Relaxed structures from a DFT study of an adlayer of CH2CHCH2 on Co/Si-terminated CoSi2(110)

They can include metastable forms and reference structures, such as a clean host or a free molecule. Learned potentials proposed many of the starting structures, and made any amorphous part.

A slab (C9Co30H15Si60), relaxed in rev-vdW-DF2 with the first 54 atoms held:
114
Lattice="11.3475 0 0 -3.7825 10.6985 0 0 0 25" pbc="T T F"
Co 0 0 6
Si 6.935 0.446 6
Si 9.456 1.337 6
Co 5.043 1.783 6
Si 0.63 2.229 6
Si 3.152 3.12 6
Co -1.261 3.566 6
Si 5.674 4.012 6
Si 8.195 4.904 6
Co 3.783 5.349 6
Si -0.63 5.795 6
Si 1.891 6.687 6
Co -2.522 7.132 6
Si 4.413 7.578 6
Si 6.935 8.47 6
Co 2.522 8.915 6
Si -1.891 9.361 6
Si 0.63 10.253 6
Si 1.261 0.446 7.891
Co 8.195 0.892 7.891
Si 3.783 1.337 7.891
Si 6.304 2.229 7.891
Co 1.891 2.675 7.891
Si 8.826 3.12 7.891
Si 0 4.012 7.891
Co 6.935 4.458 7.891
Si 2.522 4.904 7.891
Si 5.043 5.795 7.891
Co 0.63 6.241 7.891
Si 7.565 6.687 7.891
Si -1.261 7.578 7.891
Co 5.674 8.024 7.891
Si 1.261 8.47 7.891
Si 3.782 9.361 7.891
Co -0.63 9.807 7.891
Si 6.304 10.253 7.891
Co 0 0 9.783
Si 6.935 0.446 9.783
Si 9.456 1.337 9.783
Co 5.043 1.783 9.783
Si 0.63 2.229 9.783
Si 3.152 3.12 9.783
Co -1.261 3.566 9.783
Si 5.674 4.012 9.783
Si 8.195 4.904 9.783
Co 3.783 5.349 9.783
Si -0.63 5.795 9.783
Si 1.891 6.687 9.783
Co -2.522 7.132 9.783
Si 4.413 7.578 9.783
Si 6.935 8.47 9.783
Co 2.522 8.915 9.783
Si -1.891 9.361 9.783
Si 0.63 10.253 9.783
Co 8.203 0.919 11.6
Si 3.767 1.332 11.642
Co 6.933 4.453 11.593
Si 2.48 4.919 11.641
Co 0.623 6.273 11.593
Si 6.247 10.252 11.599
Si 1.249 0.442 11.678
Si 6.3 2.239 11.664
Co 1.831 2.674 11.737
Si 8.849 3.156 11.738
Si 5.044 5.773 11.669
Si 7.604 6.652 11.711
Co 5.676 8.009 11.736
Si 1.314 8.472 11.729
Si 3.762 9.374 11.738
Co -0.653 9.777 11.73
Si -0.06 4.037 11.753
Si -1.302 7.55 11.755
Si 3.27 3.114 13.41
Si 7.069 8.425 13.436
Si 0.727 10.315 13.396
Co 7.423 10.661 13.445
Si 7.017 0.557 13.519
Co 5.066 1.78 13.532
Si 0.504 2.178 13.541
Co 3.729 5.317 13.473
Si -0.489 5.849 13.503
Si -1.976 9.391 13.542
Si 9.385 1.39 13.552
Si 5.67 4.035 13.559
Si 7.976 4.848 13.565
Si 1.853 6.683 13.557
Si 4.391 7.51 13.573
Co 2.518 8.997 13.723
Co 9.963 3.729 13.773
Co 8.833 6.965 13.778
C 0.758 2.493 15.441
C -1.585 9.287 15.44
C 4.585 7.766 15.49
C -0.235 3.607 15.616
C -1.63 7.795 15.599
C 3.696 8.969 15.575
H 4.219 9.929 15.631
H 1.778 2.788 15.72
H -0.621 9.721 15.737
H 0.19 4.595 15.808
H -0.666 7.304 15.751
C 2.327 8.92 15.849
C 9.751 3.385 15.856
C 8.536 7.095 15.87
H 5.596 7.953 15.869
H 0.48 1.589 16.006
H 4.161 6.886 15.999
H -2.389 9.791 16.001
H 9.395 2.379 16.091
H 7.64 7.65 16.156
H 1.87 7.984 16.178
H 1.818 9.832 16.169
H 9.136 4.185 16.267
H 8.585 6.084 16.272

A slab (C9Co30H15Si60), relaxed in rev-vdW-DF2 with the first 54 atoms held:
114
Lattice="11.3475 0 0 -3.7825 10.6985 0 0 0 25" pbc="T T F"
Co 0 0 6
Si 6.935 0.446 6
Si 9.456 1.337 6
Co 5.043 1.783 6
Si 0.63 2.229 6
Si 3.152 3.12 6
Co -1.261 3.566 6
Si 5.674 4.012 6
Si 8.195 4.904 6
Co 3.783 5.349 6
Si -0.63 5.795 6
Si 1.891 6.687 6
Co -2.522 7.132 6
Si 4.413 7.578 6
Si 6.935 8.47 6
Co 2.522 8.915 6
Si -1.891 9.361 6
Si 0.63 10.253 6
Si 1.261 0.446 7.891
Co 8.195 0.892 7.891
Si 3.783 1.337 7.891
Si 6.304 2.229 7.891
Co 1.891 2.675 7.891
Si 8.826 3.12 7.891
Si 0 4.012 7.891
Co 6.935 4.458 7.891
Si 2.522 4.904 7.891
Si 5.043 5.795 7.891
Co 0.63 6.241 7.891
Si 7.565 6.687 7.891
Si -1.261 7.578 7.891
Co 5.674 8.024 7.891
Si 1.261 8.47 7.891
Si 3.782 9.361 7.891
Co -0.63 9.807 7.891
Si 6.304 10.253 7.891
Co 0 0 9.783
Si 6.935 0.446 9.783
Si 9.456 1.337 9.783
Co 5.043 1.783 9.783
Si 0.63 2.229 9.783
Si 3.152 3.12 9.783
Co -1.261 3.566 9.783
Si 5.674 4.012 9.783
Si 8.195 4.904 9.783
Co 3.783 5.349 9.783
Si -0.63 5.795 9.783
Si 1.891 6.687 9.783
Co -2.522 7.132 9.783
Si 4.413 7.578 9.783
Si 6.935 8.47 9.783
Co 2.522 8.915 9.783
Si -1.891 9.361 9.783
Si 0.63 10.253 9.783
Co 1.896 2.663 11.6
Si 2.453 4.893 11.588
Co 0.617 6.28 11.601
Si 6.284 10.255 11.647
Si 1.26 0.459 11.662
Co 8.161 0.895 11.711
Si 3.793 1.342 11.7
Si 6.255 2.251 11.711
Si 8.847 3.125 11.66
Si 0.008 4.021 11.656
Co 6.932 4.448 11.728
Si 5.036 5.777 11.671
Si 7.597 6.685 11.705
Si 1.293 8.469 11.696
Si 3.775 9.338 11.687
Co -0.65 9.779 11.72
Si -1.299 7.559 11.756
Co 5.679 8.01 11.752
Si 6.829 0.408 13.406
Si 9.545 1.431 13.443
Si 8.307 4.92 13.415
Co 3.615 5.264 13.409
Si 7.081 8.517 13.427
Si 0.659 10.254 13.445
Co 11.311 0.035 13.491
Si 0.671 2.247 13.533
Si 3.091 3.052 13.52
Co -1.214 3.61 13.549
Si 5.536 4.028 13.497
Si -0.496 5.784 13.523
Si 4.329 7.413 13.518
Si 1.827 6.704 13.572
Si -1.914 9.434 13.599
Co 5.007 1.718 13.709
Co -2.501 7.078 13.74
Co 2.52 8.945 13.676
H 4.655 10.203 15.106
C 3.575 10 15.201
C 5.87 4.033 15.405
C 4.437 7.637 15.441
C 5.931 2.534 15.505
C 3.282 8.603 15.52
C -1.601 9.313 15.52
H 6.944 2.126 15.586
C -1.582 7.819 15.599
H -0.585 7.369 15.65
C 4.822 1.733 15.818
H 6.784 4.534 15.75
H 5.378 8.043 15.845
H 6.854 0.013 15.868
H 4.999 4.447 15.937
H 4.22 6.68 15.936
C 8.65 7.021 15.87
H -0.683 9.78 15.899
H -2.472 9.757 16.027
H 4.971 0.718 16.191
H 3.895 2.203 16.155
H 8.805 5.988 16.188
H 7.718 7.481 16.204
H 2.498 8.411 16.26

A slab (C9Co30H15Si60), relaxed in rev-vdW-DF2 with the first 54 atoms held:
114
Lattice="11.3475 0 0 -3.7825 10.6985 0 0 0 25" pbc="T T F"
Co 0 0 6
Si 6.935 0.446 6
Si 9.456 1.337 6
Co 5.043 1.783 6
Si 0.63 2.229 6
Si 3.152 3.12 6
Co -1.261 3.566 6
Si 5.674 4.012 6
Si 8.195 4.904 6
Co 3.783 5.349 6
Si -0.63 5.795 6
Si 1.891 6.687 6
Co -2.522 7.132 6
Si 4.413 7.578 6
Si 6.935 8.47 6
Co 2.522 8.915 6
Si -1.891 9.361 6
Si 0.63 10.253 6
Si 1.261 0.446 7.891
Co 8.195 0.892 7.891
Si 3.783 1.337 7.891
Si 6.304 2.229 7.891
Co 1.891 2.675 7.891
Si 8.826 3.12 7.891
Si 0 4.012 7.891
Co 6.935 4.458 7.891
Si 2.522 4.904 7.891
Si 5.043 5.795 7.891
Co 0.63 6.241 7.891
Si 7.565 6.687 7.891
Si -1.261 7.578 7.891
Co 5.674 8.024 7.891
Si 1.261 8.47 7.891
Si 3.782 9.361 7.891
Co -0.63 9.807 7.891
Si 6.304 10.253 7.891
Co 0 0 9.783
Si 6.935 0.446 9.783
Si 9.456 1.337 9.783
Co 5.043 1.783 9.783
Si 0.63 2.229 9.783
Si 3.152 3.12 9.783
Co -1.261 3.566 9.783
Si 5.674 4.012 9.783
Si 8.195 4.904 9.783
Co 3.783 5.349 9.783
Si -0.63 5.795 9.783
Si 1.891 6.687 9.783
Co -2.522 7.132 9.783
Si 4.413 7.578 9.783
Si 6.935 8.47 9.783
Co 2.522 8.915 9.783
Si -1.891 9.361 9.783
Si 0.63 10.253 9.783
Co 8.174 0.929 11.588
Co 1.92 2.684 11.586
Si -1.235 7.599 11.631
Co 5.665 8.015 11.621
Si 3.824 9.399 11.602
Si 1.242 0.489 11.669
Si 6.273 2.216 11.712
Si -0.004 3.947 11.732
Co 6.978 4.454 11.721
Si 5.029 5.789 11.705
Co 0.638 6.207 11.742
Si 7.554 6.708 11.659
Si 1.268 8.46 11.673
Co -0.607 9.84 11.732
Si 6.295 10.264 11.663
Si 3.828 1.363 11.753
Si 8.886 3.118 11.768
Si 2.57 4.904 11.754
Si 5.662 4.009 13.431
Si -0.772 5.714 13.414
Co 2.668 8.963 13.432
Si -2.055 9.376 13.403
Co 11.291 0.09 13.541
Si 6.979 0.501 13.542
Si 9.323 1.24 13.532
Si 3.08 3.078 13.502
Si 1.974 6.777 13.509
Co -2.51 7.176 13.475
Si 4.48 7.548 13.519
Si 6.908 8.506 13.55
Si 0.754 10.229 13.521
Si 0.805 2.252 13.6
Si 8.202 4.949 13.597
Co 5.063 1.882 13.764
Co -1.176 3.445 13.755
Co 3.86 5.281 13.76
C 1.729 6.577 15.423
C 0.405 10.259 15.431
C 8.038 4.6 15.506
C 4.214 1.052 15.594
C 9.007 3.46 15.609
C 2.634 5.393 15.58
H 3.243 1.532 15.739
H 8.555 2.47 15.719
H 2.135 4.424 15.674
H -0.547 9.807 15.74
H 0.698 6.396 15.754
C 5.386 1.772 15.858
C -0.974 3.609 15.868
H 7.034 4.343 15.867
C 3.999 5.497 15.87
H 2.122 7.47 15.935
H 8.386 5.502 16.031
H 1.233 9.767 15.964
H 6.3 1.24 16.135
H -0.402 2.748 16.218
H -0.584 4.582 16.177
H 4.424 6.457 16.169
H 5.311 2.784 16.259
H 4.528 4.622 16.25

A slab (C12Co30H20Si60), relaxed in rev-vdW-DF2 with the first 54 atoms held:
122
Lattice="11.3475 0 0 -3.7825 10.6985 0 0 0 25" pbc="T T F"
Co 0 0 6
Si 6.935 0.446 6
Si 9.456 1.337 6
Co 5.043 1.783 6
Si 0.63 2.229 6
Si 3.152 3.12 6
Co -1.261 3.566 6
Si 5.674 4.012 6
Si 8.195 4.904 6
Co 3.783 5.349 6
Si -0.63 5.795 6
Si 1.891 6.687 6
Co -2.522 7.132 6
Si 4.413 7.578 6
Si 6.935 8.47 6
Co 2.522 8.915 6
Si -1.891 9.361 6
Si 0.63 10.253 6
Si 1.261 0.446 7.891
Co 8.195 0.892 7.891
Si 3.783 1.337 7.891
Si 6.304 2.229 7.891
Co 1.891 2.675 7.891
Si 8.826 3.12 7.891
Si 0 4.012 7.891
Co 6.935 4.458 7.891
Si 2.522 4.904 7.891
Si 5.043 5.795 7.891
Co 0.63 6.241 7.891
Si 7.565 6.687 7.891
Si -1.261 7.578 7.891
Co 5.674 8.024 7.891
Si 1.261 8.47 7.891
Si 3.782 9.361 7.891
Co -0.63 9.807 7.891
Si 6.304 10.253 7.891
Co 0 0 9.783
Si 6.935 0.446 9.783
Si 9.456 1.337 9.783
Co 5.043 1.783 9.783
Si 0.63 2.229 9.783
Si 3.152 3.12 9.783
Co -1.261 3.566 9.783
Si 5.674 4.012 9.783
Si 8.195 4.904 9.783
Co 3.783 5.349 9.783
Si -0.63 5.795 9.783
Si 1.891 6.687 9.783
Co -2.522 7.132 9.783
Si 4.413 7.578 9.783
Si 6.935 8.47 9.783
Co 2.522 8.915 9.783
Si -1.891 9.361 9.783
Si 0.63 10.253 9.783
Co 8.175 0.92 11.591
Si 2.452 4.908 11.596
Co 0.61 6.269 11.591
Si 6.234 10.258 11.596
Si 1.245 0.441 11.663
Si 3.802 1.329 11.678
Si 6.263 2.214 11.737
Co 1.874 2.66 11.73
Si 8.866 3.12 11.714
Si -0.038 4.016 11.728
Co 6.918 4.439 11.72
Si 5.028 5.79 11.663
Si 7.584 6.678 11.677
Si -1.302 7.563 11.737
Co 5.656 8.01 11.73
Si 1.301 8.469 11.714
Si 3.744 9.366 11.728
Co -0.647 9.788 11.72
Si 3.265 3.099 13.417
Si 8.234 4.928 13.415
Co 3.639 5.313 13.433
Si 7.048 8.448 13.417
Si 0.669 10.278 13.415
Co 7.422 10.662 13.433
Si 7.04 0.483 13.486
Si 0.548 2.146 13.521
Si 5.589 4.072 13.528
Si -0.524 5.832 13.486
Si 4.331 7.495 13.521
Si -1.976 9.421 13.528
Si 9.373 1.347 13.556
Si 1.808 6.696 13.556
Co 5.051 1.706 13.761
Co 10.041 3.649 13.751
Co 8.833 7.055 13.761
Co 2.476 8.999 13.751
C 0.806 2.367 15.436
C 5.915 4.047 15.445
C 4.588 7.718 15.436
C -1.649 9.396 15.445
C 5.951 2.555 15.574
C -0.128 3.533 15.583
C -1.614 7.904 15.574
C 3.653 8.883 15.583
H 6.947 2.112 15.658
H 0.35 4.507 15.712
H -0.619 7.461 15.659
H 4.13 9.858 15.713
H 1.828 2.597 15.761
C 9.851 3.388 15.848
H 6.834 4.539 15.79
H 5.61 7.95 15.76
C 2.285 8.737 15.847
H -0.731 9.888 15.79
C 4.824 1.775 15.865
C 8.605 7.125 15.865
H 0.447 1.471 15.966
H 5.049 4.491 15.96
H 4.232 6.822 15.967
H -2.515 9.841 15.96
H 9.457 2.409 16.131
H 1.892 7.757 16.13
H 4.965 0.763 16.247
H 3.904 2.262 16.195
H 9.29 4.236 16.242
H 8.746 6.113 16.247
H 7.686 7.612 16.194
H 1.722 9.583 16.242

A slab (C12Co30H20Si60), relaxed in rev-vdW-DF2 with the first 54 atoms held:
122
Lattice="11.3475 0 0 -3.7825 10.6985 0 0 0 25" pbc="T T F"
Co 0 0 6
Si 6.935 0.446 6
Si 9.456 1.337 6
Co 5.043 1.783 6
Si 0.63 2.229 6
Si 3.152 3.12 6
Co -1.261 3.566 6
Si 5.674 4.012 6
Si 8.195 4.904 6
Co 3.783 5.349 6
Si -0.63 5.795 6
Si 1.891 6.687 6
Co -2.522 7.132 6
Si 4.413 7.578 6
Si 6.935 8.47 6
Co 2.522 8.915 6
Si -1.891 9.361 6
Si 0.63 10.253 6
Si 1.261 0.446 7.891
Co 8.195 0.892 7.891
Si 3.783 1.337 7.891
Si 6.304 2.229 7.891
Co 1.891 2.675 7.891
Si 8.826 3.12 7.891
Si 0 4.012 7.891
Co 6.935 4.458 7.891
Si 2.522 4.904 7.891
Si 5.043 5.795 7.891
Co 0.63 6.241 7.891
Si 7.565 6.687 7.891
Si -1.261 7.578 7.891
Co 5.674 8.024 7.891
Si 1.261 8.47 7.891
Si 3.782 9.361 7.891
Co -0.63 9.807 7.891
Si 6.304 10.253 7.891
Co 0 0 9.783
Si 6.935 0.446 9.783
Si 9.456 1.337 9.783
Co 5.043 1.783 9.783
Si 0.63 2.229 9.783
Si 3.152 3.12 9.783
Co -1.261 3.566 9.783
Si 5.674 4.012 9.783
Si 8.195 4.904 9.783
Co 3.783 5.349 9.783
Si -0.63 5.795 9.783
Si 1.891 6.687 9.783
Co -2.522 7.132 9.783
Si 4.413 7.578 9.783
Si 6.935 8.47 9.783
Co 2.522 8.915 9.783
Si -1.891 9.361 9.783
Si 0.63 10.253 9.783
Co 8.191 0.917 11.586
Co 1.916 2.679 11.582
Si -1.217 7.602 11.597
Si 1.251 8.471 11.649
Si 3.82 9.406 11.596
Si 1.209 0.494 11.717
Si 3.828 1.366 11.743
Si 6.281 2.205 11.711
Si 8.883 3.119 11.738
Si -0.003 3.946 11.716
Co 6.973 4.451 11.721
Si 2.565 4.9 11.734
Si 5.04 5.78 11.672
Co 0.638 6.205 11.723
Si 7.574 6.687 11.666
Co 5.693 8.032 11.722
Co -0.64 9.85 11.729
Si 6.328 10.29 11.728
Si 5.635 4.008 13.418
Si -0.719 5.693 13.422
Si 4.322 7.499 13.396
Co 2.626 8.972 13.418
Si -2.026 9.389 13.423
Si 9.323 1.304 13.487
Si 3.094 3.082 13.495
Si 8.246 4.953 13.54
Si 1.91 6.783 13.511
Co -2.416 7.17 13.452
Si 7.002 8.463 13.527
Si 0.732 10.243 13.51
Si 6.996 0.496 13.552
Si 0.831 2.294 13.594
Co 3.836 5.297 13.74
Co -0.031 0.155 13.757
Co 5.066 1.872 13.757
Co -1.166 3.439 13.77
C 1.72 6.598 15.434
C 6.665 8.508 15.436
C 0.43 10.246 15.431
C 8.021 4.679 15.452
C 4.217 1.04 15.588
C 9.004 3.552 15.596
H 2.074 4.431 15.618
C 2.596 5.39 15.556
C 6.673 10.004 15.574
H 3.239 1.509 15.723
H 5.69 10.466 15.704
C 5.381 1.777 15.85
H 8.568 2.563 15.762
H 7.008 4.409 15.778
H 0.698 6.453 15.805
H 5.715 8.061 15.755
H -0.496 9.766 15.77
C 0.264 0.047 15.852
C -0.979 3.755 15.851
C 3.964 5.451 15.852
H 2.162 7.482 15.921
H 1.287 9.772 15.935
H 8.338 5.586 15.991
H 7.494 8.028 15.979
H 6.298 1.255 16.133
H -0.631 4.753 16.127
H -2.605 10.225 16.146
H 5.294 2.788 16.25
H 4.465 4.555 16.218
H 4.401 6.391 16.194
H 0.17 1.056 16.254
H -0.381 2.943 16.266

A slab (C12Co30H20Si60), relaxed in rev-vdW-DF2 with the first 54 atoms held:
122
Lattice="11.3475 0 0 -3.7825 10.6985 0 0 0 25" pbc="T T F"
Co 0 0 6
Si 6.935 0.446 6
Si 9.456 1.337 6
Co 5.043 1.783 6
Si 0.63 2.229 6
Si 3.152 3.12 6
Co -1.261 3.566 6
Si 5.674 4.012 6
Si 8.195 4.904 6
Co 3.783 5.349 6
Si -0.63 5.795 6
Si 1.891 6.687 6
Co -2.522 7.132 6
Si 4.413 7.578 6
Si 6.935 8.47 6
Co 2.522 8.915 6
Si -1.891 9.361 6
Si 0.63 10.253 6
Si 1.261 0.446 7.891
Co 8.195 0.892 7.891
Si 3.783 1.337 7.891
Si 6.304 2.229 7.891
Co 1.891 2.675 7.891
Si 8.826 3.12 7.891
Si 0 4.012 7.891
Co 6.935 4.458 7.891
Si 2.522 4.904 7.891
Si 5.043 5.795 7.891
Co 0.63 6.241 7.891
Si 7.565 6.687 7.891
Si -1.261 7.578 7.891
Co 5.674 8.024 7.891
Si 1.261 8.47 7.891
Si 3.782 9.361 7.891
Co -0.63 9.807 7.891
Si 6.304 10.253 7.891
Co 0 0 9.783
Si 6.935 0.446 9.783
Si 9.456 1.337 9.783
Co 5.043 1.783 9.783
Si 0.63 2.229 9.783
Si 3.152 3.12 9.783
Co -1.261 3.566 9.783
Si 5.674 4.012 9.783
Si 8.195 4.904 9.783
Co 3.783 5.349 9.783
Si -0.63 5.795 9.783
Si 1.891 6.687 9.783
Co -2.522 7.132 9.783
Si 4.413 7.578 9.783
Si 6.935 8.47 9.783
Co 2.522 8.915 9.783
Si -1.891 9.361 9.783
Si 0.63 10.253 9.783
Si 2.449 4.903 11.581
Co 0.613 6.264 11.595
Si 6.264 10.239 11.607
Si 1.255 0.435 11.665
Co 8.181 0.915 11.714
Si 3.791 1.325 11.671
Si 6.261 2.255 11.697
Co 1.86 2.659 11.706
Si 8.855 3.153 11.691
Si -0.038 4.023 11.725
Co 6.931 4.458 11.712
Si 5.032 5.784 11.656
Si 7.597 6.693 11.691
Si -1.296 7.558 11.727
Co 5.671 8.007 11.74
Si 1.294 8.459 11.694
Si 3.771 9.345 11.674
Co -0.648 9.778 11.717
Si 6.837 0.406 13.397
Si 9.53 1.439 13.438
Si 3.245 3.104 13.397
Si 8.238 4.944 13.418
Co 3.632 5.29 13.404
Si 7.047 8.466 13.44
Si 0.667 10.264 13.433
Si 0.599 2.172 13.531
Si 5.574 4.061 13.502
Si -0.514 5.846 13.488
Si 4.332 7.432 13.517
Si -1.963 9.408 13.525
Co 7.454 10.676 13.46
Si 1.82 6.699 13.592
Co 5.024 1.728 13.698
Co 2.523 8.949 13.666
Co 10.045 3.666 13.751
Co -2.494 7.069 13.764
H 4.645 10.203 15.107
C 3.564 10.002 15.195
C 0.837 2.451 15.444
C 5.901 4.026 15.413
C 4.426 7.641 15.447
C 5.955 2.527 15.492
C 3.268 8.604 15.516
C -1.702 9.444 15.453
H 6.964 2.111 15.574
C -0.157 3.566 15.595
H -0.604 7.547 15.644
C -1.617 7.953 15.577
C 4.839 1.728 15.799
H 1.848 2.749 15.751
C 9.828 3.345 15.841
H 6.811 4.522 15.775
H 0.267 4.56 15.76
H -0.811 9.97 15.819
H 6.839 0.014 15.86
H 5.028 4.438 15.943
H 4.205 6.679 15.931
C 8.637 7.127 15.874
H 5.361 8.045 15.865
H -2.601 9.855 15.938
H 0.544 1.545 15.997
H 9.487 2.34 16.106
H 4.981 0.712 16.173
H 3.928 2.21 16.16
H 9.215 4.152 16.244
H 8.826 6.12 16.248
H 7.695 7.571 16.203
H 2.482 8.415 16.255

A slab (C12Co30H20Si60), relaxed in rev-vdW-DF2 with the first 54 atoms held:
122
Lattice="11.3475 0 0 -3.7825 10.6985 0 0 0 25" pbc="T T F"
Co 0 0 6
Si 6.935 0.446 6
Si 9.456 1.337 6
Co 5.043 1.783 6
Si 0.63 2.229 6
Si 3.152 3.12 6
Co -1.261 3.566 6
Si 5.674 4.012 6
Si 8.195 4.904 6
Co 3.783 5.349 6
Si -0.63 5.795 6
Si 1.891 6.687 6
Co -2.522 7.132 6
Si 4.413 7.578 6
Si 6.935 8.47 6
Co 2.522 8.915 6
Si -1.891 9.361 6
Si 0.63 10.253 6
Si 1.261 0.446 7.891
Co 8.195 0.892 7.891
Si 3.783 1.337 7.891
Si 6.304 2.229 7.891
Co 1.891 2.675 7.891
Si 8.826 3.12 7.891
Si 0 4.012 7.891
Co 6.935 4.458 7.891
Si 2.522 4.904 7.891
Si 5.043 5.795 7.891
Co 0.63 6.241 7.891
Si 7.565 6.687 7.891
Si -1.261 7.578 7.891
Co 5.674 8.024 7.891
Si 1.261 8.47 7.891
Si 3.782 9.361 7.891
Co -0.63 9.807 7.891
Si 6.304 10.253 7.891
Co 0 0 9.783
Si 6.935 0.446 9.783
Si 9.456 1.337 9.783
Co 5.043 1.783 9.783
Si 0.63 2.229 9.783
Si 3.152 3.12 9.783
Co -1.261 3.566 9.783
Si 5.674 4.012 9.783
Si 8.195 4.904 9.783
Co 3.783 5.349 9.783
Si -0.63 5.795 9.783
Si 1.891 6.687 9.783
Co -2.522 7.132 9.783
Si 4.413 7.578 9.783
Si 6.935 8.47 9.783
Co 2.522 8.915 9.783
Si -1.891 9.361 9.783
Si 0.63 10.253 9.783
Co 8.175 0.921 11.591
Si 2.452 4.909 11.597
Co 0.61 6.27 11.591
Si 6.234 10.258 11.596
Si 1.245 0.441 11.663
Si 3.801 1.328 11.677
Si 6.262 2.214 11.737
Co 1.873 2.66 11.73
Si 8.866 3.12 11.713
Si -0.038 4.017 11.728
Co 6.918 4.439 11.72
Si 5.028 5.79 11.663
Si 7.584 6.678 11.678
Si -1.302 7.563 11.737
Co 5.657 8.01 11.73
Si 1.302 8.469 11.714
Si 3.745 9.366 11.727
Co -0.647 9.787 11.72
Si 3.265 3.099 13.416
Si 8.233 4.929 13.415
Co 3.64 5.312 13.433
Si 7.048 8.448 13.418
Si 0.67 10.276 13.415
Co 7.422 10.663 13.433
Si 7.04 0.485 13.486
Si 0.548 2.147 13.522
Si 5.59 4.071 13.529
Si -0.524 5.832 13.486
Si 4.33 7.494 13.519
Si -1.976 9.421 13.528
Si 9.373 1.348 13.555
Si 1.809 6.696 13.557
Co 5.049 1.704 13.761
Co 10.04 3.651 13.751
Co 8.833 7.055 13.761
Co 2.479 8.999 13.75
C 0.804 2.373 15.436
C 5.922 4.038 15.446
C 4.588 7.702 15.435
C -1.648 9.396 15.445
C 5.944 2.546 15.577
C -0.133 3.536 15.584
C -1.613 7.904 15.574
C 3.667 8.878 15.58
H 6.934 2.094 15.671
H 0.341 4.512 15.716
H -0.617 7.461 15.658
H 4.156 9.848 15.698
H 1.826 2.608 15.76
C 9.846 3.387 15.846
H 6.846 4.521 15.788
H 5.612 7.919 15.764
C 2.299 8.751 15.85
H -0.729 9.888 15.79
C 4.806 1.779 15.862
C 8.607 7.125 15.865
H 0.45 1.477 15.969
H 5.062 4.492 15.964
H 4.216 6.809 15.961
H -2.514 9.841 15.961
H 9.455 2.406 16.128
H 1.894 7.778 16.139
H 4.933 0.767 16.248
H 3.89 2.277 16.186
H 9.281 4.232 16.241
H 8.748 6.113 16.247
H 7.688 7.612 16.195
H 1.749 9.608 16.241

A slab (C15Co30H25Si60), relaxed in rev-vdW-DF2 with the first 54 atoms held:
130
Lattice="11.3475 0 0 -3.7825 10.6985 0 0 0 25" pbc="T T F"
Co 0 0 6
Si 6.935 0.446 6
Si 9.456 1.337 6
Co 5.043 1.783 6
Si 0.63 2.229 6
Si 3.152 3.12 6
Co -1.261 3.566 6
Si 5.674 4.012 6
Si 8.195 4.904 6
Co 3.783 5.349 6
Si -0.63 5.795 6
Si 1.891 6.687 6
Co -2.522 7.132 6
Si 4.413 7.578 6
Si 6.935 8.47 6
Co 2.522 8.915 6
Si -1.891 9.361 6
Si 0.63 10.253 6
Si 1.261 0.446 7.891
Co 8.195 0.892 7.891
Si 3.783 1.337 7.891
Si 6.304 2.229 7.891
Co 1.891 2.675 7.891
Si 8.826 3.12 7.891
Si 0 4.012 7.891
Co 6.935 4.458 7.891
Si 2.522 4.904 7.891
Si 5.043 5.795 7.891
Co 0.63 6.241 7.891
Si 7.565 6.687 7.891
Si -1.261 7.578 7.891
Co 5.674 8.024 7.891
Si 1.261 8.47 7.891
Si 3.782 9.361 7.891
Co -0.63 9.807 7.891
Si 6.304 10.253 7.891
Co 0 0 9.783
Si 6.935 0.446 9.783
Si 9.456 1.337 9.783
Co 5.043 1.783 9.783
Si 0.63 2.229 9.783
Si 3.152 3.12 9.783
Co -1.261 3.566 9.783
Si 5.674 4.012 9.783
Si 8.195 4.904 9.783
Co 3.783 5.349 9.783
Si -0.63 5.795 9.783
Si 1.891 6.687 9.783
Co -2.522 7.132 9.783
Si 4.413 7.578 9.783
Si 6.935 8.47 9.783
Co 2.522 8.915 9.783
Si -1.891 9.361 9.783
Si 0.63 10.253 9.783
Si 1.294 0.486 11.604
Si 6.347 2.287 11.569
Si 0.018 3.987 11.636
Si -1.214 7.578 11.586
Si 3.814 9.358 11.623
Si 6.289 10.226 11.636
Co 8.229 0.89 11.654
Si 3.816 1.355 11.663
Co 1.896 2.696 11.718
Si 8.864 3.118 11.733
Co 6.971 4.494 11.71
Si 2.549 4.918 11.727
Si 5.026 5.763 11.658
Si 7.616 6.712 11.72
Si 1.317 8.498 11.723
Co -0.598 9.814 11.703
Co 0.676 6.261 11.761
Co 5.674 7.986 11.769
Si 6.856 0.504 13.295
Si -1.975 9.232 13.318
Co 5.196 1.849 13.446
Si 5.578 4.019 13.408
Si -0.717 5.615 13.352
Si 4.309 7.509 13.446
Co 7.594 10.579 13.374
Si 0.55 2.077 13.489
Si 3.228 3.082 13.489
Si 0.633 10.353 13.529
Si 9.473 1.244 13.579
Co -1.198 3.482 13.612
Si 8.194 4.911 13.604
Si 1.902 6.819 13.58
Co -2.36 7.054 13.583
Si 6.986 8.42 13.598
Co 3.79 5.356 13.684
Co 2.668 9.073 13.65
C 3.978 0.877 15.062
C 2.881 1.978 15.096
C 3.623 10.23 15.138
C 8.53 0.596 15.226
H 4.964 1.46 15.235
C 1.403 1.575 15.17
C -1.752 8.227 15.23
C 4.051 8.811 15.179
H 5.147 8.768 15.211
H 7.336 3.246 15.299
H 1.267 0.491 15.377
C 8.073 4.061 15.371
C 7.109 7.714 15.445
C 9.466 3.509 15.525
H 2.078 4.34 15.51
C -0.76 4.391 15.452
C 2.601 5.297 15.481
C 1.702 6.499 15.481
C 8.539 7.25 15.497
H -2.025 9.256 15.546
H 6.428 6.857 15.572
H -0.732 7.994 15.553
H 8.081 1.479 15.698
H -0.969 5.446 15.666
C 3.974 5.314 15.784
H 0.696 6.279 15.841
H 9.317 0.221 15.908
H 0.184 4.056 15.886
H 2.829 10.456 15.863
H 3.984 0.256 15.981
H 0.881 2.089 15.997
H 3.121 2.591 15.985
H 3.643 8.23 16.012
H 9.608 2.596 16.11
H 4.459 4.386 16.098
H 2.091 7.334 16.076
H 7.741 4.727 16.19
H 4.428 6.215 16.203
H 8.776 6.444 16.198
H 6.862 8.476 16.215
